Relaxed structures from a DFT study of an N vacancy near the interface of Si3N4 on Si(001)

They can include metastable forms and reference structures, such as a clean host or a free molecule. Learned potentials proposed many of the starting structures, and made any amorphous part.

A periodic cell (H18N71Si163, charge +3), relaxed in r2SCAN:
252
Lattice="11.5491 0 0 0 11.5491 0 0.5542 0.4135 28.1478" pbc="T T T"
N 8.338 8.69 0.021
Si 6.605 9.059 0.045
N 11.402 5.007 0.103
N 6.602 10.729 0.111
H 7.26 6.718 0.156
H 0.123 5.969 0.272
N 4.028 3.918 0.478
N 4.187 0.247 0.571
Si 9.796 0.403 0.787
Si 9.927 4.568 0.995
Si 9.78 8.484 1.046
Si 2.473 3.433 1.151
Si 5.636 3.886 1.199
Si 2.584 11.519 1.232
Si 2.832 7.734 1.315
Si 5.684 11.488 1.403
Si 5.237 7.893 1.517
Si 9.966 2.353 2.206
Si 2.145 5.672 2.342
Si 9.799 6.397 2.409
Si 6.037 1.989 2.549
Si 5.924 5.872 2.525
Si 9.681 10.221 2.544
Si 2.197 9.639 2.585
Si 2.279 1.797 2.723
Si 5.766 9.727 2.917
Si 8.059 2.178 3.731
Si 0.218 6.058 3.715
Si 0.211 2.152 3.786
Si 7.909 6.068 3.799
Si 0.143 9.9 3.794
Si 3.984 5.795 3.883
Si 4.182 1.959 4.034
Si 7.853 9.868 3.973
Si 3.882 9.758 4.209
Si 0.2 4.114 5.122
Si 7.951 4.09 5.132
Si 0.186 0.244 5.213
Si 7.912 0.291 5.239
Si 0.188 7.936 5.159
Si 4.073 3.946 5.301
Si 3.985 7.719 5.322
Si 7.875 7.906 5.266
Si 4.039 0.145 5.485
Si 9.85 4.07 6.529
Si 9.826 0.195 6.609
Si 2.088 4.043 6.564
Si 6.042 4.041 6.569
Si 2.047 7.867 6.614
Si 5.952 7.852 6.616
Si 9.83 7.876 6.567
Si 2.044 0.226 6.684
Si 6.032 0.201 6.691
Si 9.825 2.161 7.928
Si 9.825 5.962 7.947
Si 2.061 2.167 7.991
Si 5.989 2.155 7.989
Si 2.073 5.946 7.959
Si 5.98 5.937 7.97
Si 2.088 9.792 7.973
Si 5.986 9.772 7.983
Si 9.82 9.789 7.961
Si 4.023 2.166 9.301
Si 7.921 2.159 9.323
Si 11.702 2.163 9.348
Si 11.725 5.949 9.338
Si 4.021 5.968 9.289
Si 7.903 5.958 9.32
Si 7.898 9.749 9.345
Si 4.032 9.783 9.307
Si 11.73 9.76 9.349
Si 4.022 0.193 10.593
Si 7.894 0.191 10.607
Si 11.728 0.19 10.624
Si 4.003 4.079 10.68
Si 7.882 4.069 10.718
Si 11.726 4.072 10.737
Si 7.878 7.831 10.741
Si 11.74 7.838 10.743
Si 4.02 7.858 10.695
Si 5.95 0.226 11.923
Si 2.111 0.208 11.956
Si 5.917 4.096 12.043
Si 9.806 11.678 11.965
Si 2.116 4.091 12.093
Si 9.804 4.082 12.09
Si 2.127 7.836 12.12
Si 5.921 7.831 12.094
Si 9.807 7.791 12.106
Si 2.143 2.111 13.339
Si 5.875 2.131 13.303
Si 9.805 2.066 13.261
Si 9.799 9.768 13.349
Si 2.07 9.859 13.325
Si 5.977 9.866 13.268
Si 2.14 5.94 13.596
Si 5.88 5.92 13.555
Si 9.804 5.927 13.587
Si 7.843 2.027 14.526
Si 11.733 2.026 14.593
Si 4.045 10.014 14.574
Si 7.857 9.735 14.674
Si 11.711 9.775 14.719
Si 4.017 2.203 14.788
Si 7.808 5.852 14.915
Si 11.765 5.926 14.986
Si 4.023 5.927 15.111
Si 7.855 11.717 15.906
Si 4.114 8.212 15.973
Si 11.624 11.729 16.013
Si 4.007 0.281 16.104
Si 7.866 3.75 16.069
Si 11.712 3.796 16.089
Si 7.771 7.867 16.143
Si 11.827 7.977 16.247
Si 3.988 3.817 16.563
H 9.592 9.792 17.131
Si 9.673 0.677 17.293
Si 9.793 3.155 17.277
Si 9.73 8.306 17.323
Si 2.354 8.678 17.404
Si 6.02 11.704 17.383
Si 1.989 11.787 17.409
Si 5.899 8.527 17.472
Si 6.163 3.227 17.632
Si 1.804 3.313 17.732
N 6.07 10.137 18.165
N 2.09 10.246 18.257
N 6.268 1.555 18.431
N 1.622 1.641 18.472
N 2.761 7.441 18.559
H 6.377 6.68 18.828
N 5.648 7.387 18.755
N 9.804 3.997 18.863
N 6.641 4.34 18.932
N 1.33 4.53 18.931
H 11.578 7.187 18.904
H 6.75 10.101 18.935
N 4.01 5.104 19.439
Si 4.17 6.838 19.42
N 11.12 9.89 19.445
Si 9.916 11.155 19.421
Si 1.344 7.334 19.555
Si 9.808 8.718 19.633
Si 8.22 4.066 19.652
Si 11.328 4.248 19.754
Si 1.23 10.146 19.805
Si 0.782 1.369 20.054
N 10.668 0.885 20.208
Si 6.407 1.683 20.197
Si 5.364 4.303 20.181
N 8.745 10.083 20.157
Si 2.461 4.889 20.265
H 10.046 1.665 20.388
N 7.819 2.609 20.584
N 1.624 8.733 20.568
N 5.094 2.702 20.677
N 0.517 2.93 20.656
N 1.734 6.327 20.827
N 1.583 11.534 20.811
H 3.964 10.21 20.89
N 9.295 7.758 20.998
H 6.13 8.648 21.041
N 8.384 5.037 21.072
N 4.145 7.168 21.199
N 10.944 5.061 21.267
N 5.976 0.555 21.479
Si 2.566 7.718 21.549
H 6.502 5.792 21.608
Si 8.342 9.211 21.633
N 5.772 5.092 21.67
Si 9.585 6.14 21.665
N 6.612 9.211 21.741
N 3.079 4.364 21.815
N 3.972 10.383 21.897
Si 11.244 3.479 22.039
Si 8.295 3.567 21.965
Si 4.868 1.79 22.127
Si 4.271 5.689 22.21
Si 2.637 11.463 22.241
Si 5.688 10.569 22.267
N 3.159 1.564 22.36
N 9.779 2.754 22.352
H 11.58 8.784 22.534
Si 2.488 3.092 22.828
H 10.931 11.525 22.863
N 11.302 7.989 23.098
N 2.409 8.056 23.143
N 0.807 3.027 23.221
N 8.931 9.497 23.288
N 9.275 6.403 23.401
N 7.979 3.776 23.679
N 8.217 0.911 23.849
N 5.432 2.036 23.787
Si 9.797 8.063 23.838
N 2.081 10.822 23.825
Si 9.104 2.371 23.866
N 4.188 5.912 23.923
N 10.85 11.476 23.878
Si 1.096 7.426 23.965
N 6.039 10.836 23.979
N 1.32 5.777 24.117
H 4.461 7.946 24.2
Si 2.67 9.237 24.331
Si 9.18 11.026 24.336
Si 6.586 0.892 24.403
N 3.054 3.503 24.381
Si 8.369 5.301 24.411
H 0.546 5.263 24.524
Si 2.788 5.176 24.746
N 4.316 8.814 24.708
Si 11.979 2.707 24.841
N 6.997 6.269 24.83
Si 0.77 11.502 24.797
N 10.265 2.489 25.043
Si 4.444 2.76 25.043
Si 5.464 5.569 24.991
Si 5.569 9.792 25.253
N 1.414 8.429 25.361
N 1.284 1.45 25.546
N 10.119 8.29 25.615
N 5.23 4.088 25.799
N 11.925 4.03 25.934
N 9.119 4.891 25.941
N 6.615 1.008 26.158
Si 10.274 3.688 26.215
N 11.84 10.695 26.188
N 3.939 1.687 26.295
Si 6.672 7.094 26.319
N 7.021 8.83 26.268
Si 11.677 9.014 26.31
N 2.798 5.303 26.491
N 5.179 6.472 26.588
Si 8.804 8.407 26.649
N 4.822 10.551 26.554
Si 2.32 1.681 26.928
Si 8.081 11.905 26.939
Si 5.077 0.622 26.994
H 4.076 10.024 26.989
Si 4.416 5.016 27.071
Si 1.406 4.534 27.169
H 7.043 3.521 27.328
N 8.07 6.815 27.361
H 10.084 3.293 27.615
Si 8.662 5.143 27.586
N 9.242 1.188 27.744
N 2.07 3.147 27.943
Si 12.052 11.032 27.861
N 7.283 4.239 28.01
H 3.016 8.328 28.03
N 2.085 11.845 27.989
N 11.66 9.202 28.082

A periodic cell (H18N71Si163, charge +3), relaxed in r2SCAN:
252
Lattice="11.5491 0 0 0 11.5491 0 0.5542 0.4135 28.1478" pbc="T T T"
N 11.388 5.036 0.105
H 0.064 6.011 0.272
N 6.534 10.729 0.319
N 4.017 3.972 0.493
N 4.102 0.24 0.639
Si 9.813 0.395 0.838
Si 9.727 8.538 0.88
Si 9.907 4.556 0.985
Si 2.459 3.485 1.157
Si 5.615 3.874 1.222
Si 2.841 7.757 1.309
Si 2.491 11.541 1.28
Si 5.261 7.901 1.499
Si 5.533 11.458 1.566
Si 9.94 2.373 2.229
Si 2.119 5.707 2.345
Si 9.735 6.428 2.343
Si 5.895 5.88 2.516
Si 9.609 10.179 2.503
Si 5.967 1.993 2.608
Si 2.137 9.631 2.596
Si 2.229 1.843 2.733
Si 5.675 9.664 3
Si 8.019 2.179 3.745
Si 0.16 6.09 3.679
Si 0.17 2.167 3.81
Si 7.877 6.08 3.779
Si 0.074 9.886 3.785
Si 3.961 5.8 3.886
Si 7.797 9.868 3.975
Si 4.114 1.967 4.078
Si 3.788 9.74 4.263
Si 0.154 4.145 5.115
Si 7.922 4.106 5.129
Si 0.143 0.237 5.208
Si 7.881 0.289 5.245
Si 0.14 7.935 5.164
Si 4.028 3.963 5.321
Si 7.842 7.904 5.267
Si 3.932 7.698 5.354
Si 3.989 0.139 5.511
Si 9.815 4.08 6.533
Si 9.794 0.195 6.617
Si 6.012 4.047 6.569
Si 2.04 4.056 6.571
Si 1.994 7.859 6.634
Si 5.919 7.851 6.62
Si 9.791 7.875 6.578
Si 1.993 0.22 6.698
Si 5.998 0.197 6.696
Si 9.801 2.165 7.93
Si 2.024 2.171 7.991
Si 5.965 2.157 7.987
Si 2.036 5.943 7.981
Si 5.954 5.938 7.977
Si 9.795 5.964 7.96
Si 2.056 9.787 7.987
Si 5.962 9.77 7.99
Si 9.795 9.789 7.97
Si 3.997 2.165 9.296
Si 7.898 2.158 9.324
Si 3.996 5.966 9.295
Si 7.876 5.956 9.331
Si 4.008 9.78 9.313
Si 11.675 2.163 9.357
Si 11.692 5.946 9.357
Si 7.875 9.747 9.354
Si 11.702 9.757 9.365
Si 4.009 0.193 10.594
Si 7.882 0.191 10.612
Si 11.714 0.19 10.633
Si 3.988 4.073 10.682
Si 7.867 4.064 10.725
Si 4.007 7.854 10.703
Si 11.708 4.067 10.752
Si 7.864 7.829 10.751
Si 11.723 7.835 10.759
Si 5.938 0.225 11.928
Si 2.102 0.208 11.961
Si 5.903 4.088 12.047
Si 9.794 11.677 11.974
Si 2.107 4.084 12.099
Si 9.788 4.074 12.101
Si 2.118 7.83 12.129
Si 5.909 7.826 12.104
Si 9.792 7.786 12.12
Si 2.145 2.107 13.349
Si 5.875 2.126 13.313
Si 9.802 2.061 13.276
Si 2.073 9.858 13.329
Si 5.975 9.864 13.273
Si 9.798 9.766 13.356
Si 2.142 5.93 13.602
Si 5.879 5.911 13.561
Si 9.801 5.918 13.598
Si 7.841 2.021 14.543
Si 11.736 2.022 14.602
Si 4.048 10.013 14.581
Si 7.856 9.736 14.679
Si 11.716 9.767 14.72
Si 4.021 2.197 14.8
Si 7.806 5.839 14.926
Si 11.77 5.913 14.989
Si 4.027 5.917 15.12
Si 7.86 11.711 15.922
Si 4.132 8.204 15.971
Si 11.638 11.719 16.014
Si 4.024 0.276 16.117
Si 7.879 3.74 16.092
Si 11.731 3.788 16.106
Si 7.785 7.861 16.138
Si 11.852 7.964 16.241
Si 4.009 3.804 16.584
H 9.62 9.775 17.131
Si 9.691 0.665 17.296
Si 9.813 3.145 17.294
Si 9.756 8.286 17.304
Si 2.377 8.663 17.406
Si 6.032 11.692 17.411
Si 2.003 11.774 17.408
Si 5.918 8.516 17.469
Si 6.188 3.208 17.668
Si 1.827 3.297 17.748
N 6.077 10.12 18.179
N 2.111 10.233 18.255
N 6.285 1.535 18.474
N 1.635 1.622 18.477
N 2.791 7.415 18.552
N 5.677 7.357 18.734
H 6.412 6.658 18.811
N 9.833 3.974 18.886
H 11.607 7.164 18.913
H 6.758 10.075 18.948
N 6.68 4.313 18.97
N 1.365 4.503 18.963
Si 4.206 6.816 19.413
Si 9.937 11.117 19.407
N 4.05 5.083 19.455
N 11.148 9.861 19.456
Si 1.379 7.315 19.554
Si 9.842 8.673 19.609
Si 8.257 4.034 19.692
Si 11.36 4.217 19.776
Si 1.262 10.134 19.807
Si 0.798 1.34 20.057
N 8.753 10.03 20.106
N 10.684 0.84 20.218
Si 6.447 1.668 20.242
Si 5.403 4.291 20.216
Si 2.504 4.88 20.286
H 10.062 1.625 20.377
N 7.87 2.575 20.622
N 1.667 8.72 20.554
N 5.146 2.694 20.735
N 0.529 2.889 20.671
N 1.776 6.32 20.834
N 1.62 11.524 20.82
H 4.021 10.21 20.918
N 9.3 7.703 20.964
N 8.426 4.993 21.118
N 4.194 7.171 21.191
H 6.056 8.581 21.185
N 10.981 5.023 21.288
Si 2.613 7.717 21.536
N 6.046 0.562 21.559
H 6.568 5.772 21.631
Si 8.341 9.154 21.564
N 5.816 5.097 21.691
Si 9.628 6.105 21.684
N 3.131 4.374 21.84
N 6.621 9.209 21.758
N 4.016 10.4 21.921
Si 8.343 3.528 22.017
Si 11.271 3.438 22.06
Si 4.93 1.796 22.198
Si 4.325 5.708 22.234
Si 2.68 11.481 22.249
Si 5.725 10.574 22.322
N 3.216 1.575 22.404
N 9.816 2.694 22.412
H 11.621 8.736 22.45
H 11.016 11.55 22.804
Si 2.542 3.11 22.861
N 11.346 7.936 23.011
N 2.452 8.085 23.12
N 0.857 3.034 23.235
N 8.992 9.466 23.177
N 9.341 6.369 23.421
N 8.033 3.756 23.735
Si 9.864 8.033 23.803
N 2.114 10.85 23.828
N 10.901 11.48 23.817
N 5.489 2.042 23.873
N 4.261 5.957 23.945
Si 1.138 7.432 23.922
N 8.283 0.861 24.037
Si 9.156 2.357 23.951
N 6.059 10.843 24.048
N 1.398 5.794 24.095
Si 9.265 10.937 24.18
H 4.455 7.938 24.273
Si 2.687 9.259 24.315
N 3.11 3.542 24.408
Si 6.616 0.876 24.499
H 0.624 5.273 24.491
Si 8.423 5.3 24.476
N 4.311 8.837 24.726
Si 2.859 5.223 24.763
Si 0.801 11.54 24.782
Si 12.021 2.758 24.858
N 7.09 6.317 24.871
Si 5.543 5.661 25.042
N 10.325 2.514 25.106
Si 4.491 2.817 25.102
N 1.424 8.449 25.318
Si 5.556 9.79 25.313
N 1.311 1.482 25.548
N 10.132 8.402 25.525
N 5.271 4.161 25.837
N 11.973 4.106 25.913
N 9.12 4.87 26.027
Si 8.882 9.463 26.125
N 7.022 8.97 26.221
N 11.821 10.728 26.155
N 6.566 1.01 26.282
N 3.937 1.75 26.349
Si 10.336 3.731 26.274
Si 11.682 9.026 26.25
Si 6.852 7.158 26.404
N 2.842 5.38 26.509
N 5.287 6.556 26.602
N 4.765 10.564 26.596
Si 2.304 1.737 26.951
H 4.024 10.018 27.016
Si 4.971 0.62 27.069
Si 4.466 5.126 27.1
Si 1.433 4.608 27.168
H 6.919 3.574 27.28
Si 7.825 0.662 27.381
N 7.948 6.756 27.627
N 9.283 1.197 27.731
H 10.299 3.303 27.676
Si 8.577 5.165 27.666
H 8.67 7.449 27.78
Si 12.046 11.047 27.829
N 2.058 3.202 27.946
N 8.931 9.274 27.881
H 2.997 8.354 28.032
N 11.691 9.229 28.034
N 2.049 11.888 27.994
N 7.275 4.125 28.057
Si 7.195 9.46 28.124

A periodic cell (H18N71Si163, net moment 1 μB), relaxed in r2SCAN:
252
Lattice="11.5491 0 0 0 11.5491 0 0.5542 0.4135 28.1478" pbc="T T T"
N 6.856 3.573 0.008
N 11.411 5.025 0.067
Si 6.548 8.939 0.088
H 0.097 6 0.216
N 6.509 10.629 0.223
N 4.043 3.949 0.451
N 4.135 0.248 0.569
Si 9.73 0.457 0.797
Si 9.701 8.511 0.924
Si 9.932 4.57 0.968
Si 2.483 3.468 1.123
Si 5.641 3.818 1.207
Si 2.522 11.53 1.208
Si 2.798 7.727 1.329
Si 5.586 11.432 1.464
Si 5.189 7.83 1.57
Si 9.948 2.383 2.211
Si 2.12 5.666 2.343
Si 9.774 6.416 2.351
Si 5.885 5.814 2.519
Si 9.629 10.212 2.48
Si 5.975 1.942 2.585
Si 2.147 9.649 2.565
Si 2.247 1.815 2.686
Si 5.682 9.681 2.961
Si 8.024 2.176 3.729
Si 0.178 6.066 3.697
Si 0.187 2.158 3.783
Si 7.883 6.064 3.764
Si 0.091 9.889 3.771
Si 3.959 5.773 3.893
Si 7.813 9.86 3.947
Si 4.121 1.944 4.054
Si 3.804 9.734 4.238
Si 0.176 4.12 5.111
Si 7.928 4.095 5.119
Si 0.166 7.931 5.149
Si 0.162 0.234 5.194
Si 7.89 0.279 5.226
Si 7.851 7.897 5.242
Si 4.035 3.934 5.312
Si 3.935 7.699 5.332
Si 3.995 0.132 5.495
Si 9.826 4.07 6.522
Si 9.807 0.191 6.602
Si 2.055 4.043 6.575
Si 6.017 4.043 6.565
Si 2.014 7.847 6.634
Si 5.927 7.847 6.604
Si 9.807 7.869 6.559
Si 2.008 0.214 6.696
Si 6.008 0.196 6.684
Si 9.814 2.161 7.921
Si 9.815 5.958 7.945
Si 2.039 2.163 7.997
Si 5.982 2.156 7.982
Si 2.055 5.937 7.986
Si 5.967 5.942 7.972
Si 2.069 9.778 7.984
Si 5.974 9.767 7.98
Si 9.81 9.781 7.955
Si 4.016 2.164 9.3
Si 7.914 2.159 9.322
Si 4.015 5.965 9.316
Si 7.892 5.957 9.323
Si 4.023 9.787 9.317
Si 7.891 9.754 9.346
Si 11.687 2.161 9.358
Si 11.709 5.94 9.357
Si 11.718 9.759 9.362
Si 4.027 0.199 10.607
Si 7.903 0.197 10.615
Si 11.721 0.189 10.639
Si 4.015 4.066 10.704
Si 7.889 4.072 10.726
Si 7.892 7.833 10.746
Si 4.029 7.867 10.723
Si 11.719 4.066 10.759
Si 11.734 7.832 10.759
Si 5.963 0.232 11.935
Si 2.112 0.223 11.967
Si 9.809 11.688 11.987
Si 2.119 4.075 12.11
Si 5.936 4.079 12.072
Si 9.801 4.075 12.109
Si 9.811 7.804 12.129
Si 2.123 7.851 12.137
Si 5.949 7.85 12.114
Si 9.813 2.07 13.299
Si 2.085 9.883 13.345
Si 6.025 9.89 13.301
Si 2.142 2.105 13.387
Si 5.911 2.115 13.352
Si 9.819 9.781 13.382
Si 2.163 5.934 13.596
Si 5.908 5.93 13.561
Si 9.818 5.927 13.602
Si 7.882 1.992 14.591
Si 11.722 2.031 14.646
Si 4.077 10.019 14.559
Si 7.906 9.787 14.733
Si 11.728 9.83 14.749
Si 4.036 2.198 14.809
Si 7.83 5.863 14.931
Si 11.791 5.918 14.977
Si 4.052 5.953 15.104
Si 4.134 8.239 15.985
Si 4.066 0.257 16.107
Si 7.874 3.752 16.082
Si 11.745 3.81 16.141
Si 7.963 11.735 16.068
Si 11.639 11.761 16.12
Si 7.795 7.886 16.157
Si 0.345 7.974 16.201
Si 4.04 3.859 16.552
Si 9.815 8.285 17.236
H 9.72 9.786 17.157
Si 9.792 3.193 17.306
Si 2.357 8.69 17.407
Si 6.055 11.695 17.407
Si 2.064 11.778 17.374
Si 5.918 8.536 17.478
Si 9.771 0.742 17.569
Si 6.185 3.233 17.659
Si 1.914 3.364 17.727
N 6.052 10.131 18.203
N 2.034 10.25 18.271
N 1.91 1.698 18.422
N 6.277 1.561 18.466
N 2.765 7.431 18.55
N 5.655 7.358 18.73
N 9.744 4.088 18.849
H 6.368 6.635 18.778
H 11.598 7.21 18.887
H 6.823 10.061 18.891
N 6.637 4.346 18.971
N 1.337 4.426 19.042
Si 4.179 6.835 19.403
N 4.007 5.104 19.452
Si 9.814 8.598 19.519
Si 1.353 7.369 19.554
Si 8.207 4.083 19.71
Si 11.271 4.153 19.724
N 11.001 9.912 19.672
Si 0.942 1.286 19.828
Si 1.141 10.198 19.817
Si 9.698 11.081 19.776
N 8.535 9.767 19.866
Si 6.428 1.674 20.223
Si 5.354 4.288 20.207
Si 2.462 4.936 20.289
N 11.697 2.624 20.485
N 1.636 8.776 20.538
N 7.809 2.635 20.641
N 5.117 2.687 20.725
N 1.729 6.371 20.835
N 9.289 7.604 20.872
H 3.986 10.261 20.854
N 1.56 11.556 20.867
N 8.4 5.019 21.148
H 5.912 8.509 21.143
N 4.149 7.19 21.181
H 9.531 1.276 21.319
N 10.982 4.941 21.253
N 9.5 11.808 21.311
Si 8.227 9.003 21.396
N 6.021 0.52 21.5
Si 2.575 7.772 21.531
H 6.537 5.765 21.618
N 5.773 5.103 21.675
Si 9.643 6.089 21.684
N 6.529 9.095 21.708
N 3.085 4.388 21.815
N 3.987 10.381 21.869
Si 11.218 3.339 21.974
Si 8.274 3.569 22.045
Si 4.934 1.762 22.177
Si 4.287 5.728 22.214
Si 5.705 10.514 22.271
Si 2.686 11.476 22.261
N 3.217 1.571 22.376
H 11.594 8.767 22.433
N 9.748 2.762 22.457
H 11.54 11.612 22.602
Si 2.544 3.101 22.83
N 8.985 9.555 22.898
N 11.282 7.995 23.015
Si 9.427 11.278 22.971
N 0.845 3.005 23.132
N 2.393 8.103 23.121
N 9.307 6.446 23.41
N 11.076 11.59 23.512
Si 9.768 8.191 23.744
N 5.51 1.986 23.829
N 7.982 3.801 23.768
N 2.142 10.857 23.835
N 8.322 0.853 23.865
N 4.235 5.973 23.916
Si 1.07 7.455 23.917
Si 9.095 2.4 23.983
N 6.059 10.761 23.98
N 1.372 5.816 24.077
H 4.393 7.909 24.284
Si 2.643 9.259 24.335
Si 6.665 0.784 24.424
N 3.12 3.54 24.36
H 0.607 5.283 24.477
Si 8.418 5.349 24.483
Si 2.842 5.222 24.73
N 4.26 8.812 24.731
Si 0.797 11.585 24.715
Si 12.011 2.76 24.786
N 7.068 6.333 24.864
Si 4.518 2.797 25.05
Si 5.526 5.659 25.009
N 10.318 2.499 25.09
N 1.311 8.494 25.303
Si 5.526 9.763 25.303
N 9.952 8.692 25.448
N 1.345 1.516 25.471
N 5.272 4.152 25.772
N 11.982 4.099 25.855
N 9.154 4.896 26.011
N 11.753 10.835 26.087
N 6.628 0.891 26.174
Si 10.351 3.732 26.248
Si 11.552 9.149 26.185
N 3.973 1.747 26.302
N 6.942 8.906 26.271
Si 8.716 9.563 26.345
Si 6.803 7.122 26.417
N 2.839 5.356 26.47
N 4.703 10.587 26.52
N 5.234 6.53 26.563
Si 2.338 1.731 26.893
Si 5.052 0.62 26.996
H 3.954 10.074 26.963
Si 1.439 4.585 27.13
Si 4.469 5.077 27.055
Si 8.001 11.795 27.093
H 10.327 3.267 27.634
Si 8.597 5.118 27.669
N 7.837 6.634 27.655
N 9.088 1.239 27.821
Si 11.982 11.128 27.781
N 2.075 3.188 27.904
H 8.482 7.377 27.936
N 2.042 11.889 27.935
H 7.708 3.014 28.043
H 2.975 8.319 28.045
N 8.827 9.037 28.041
N 11.562 9.315 27.957
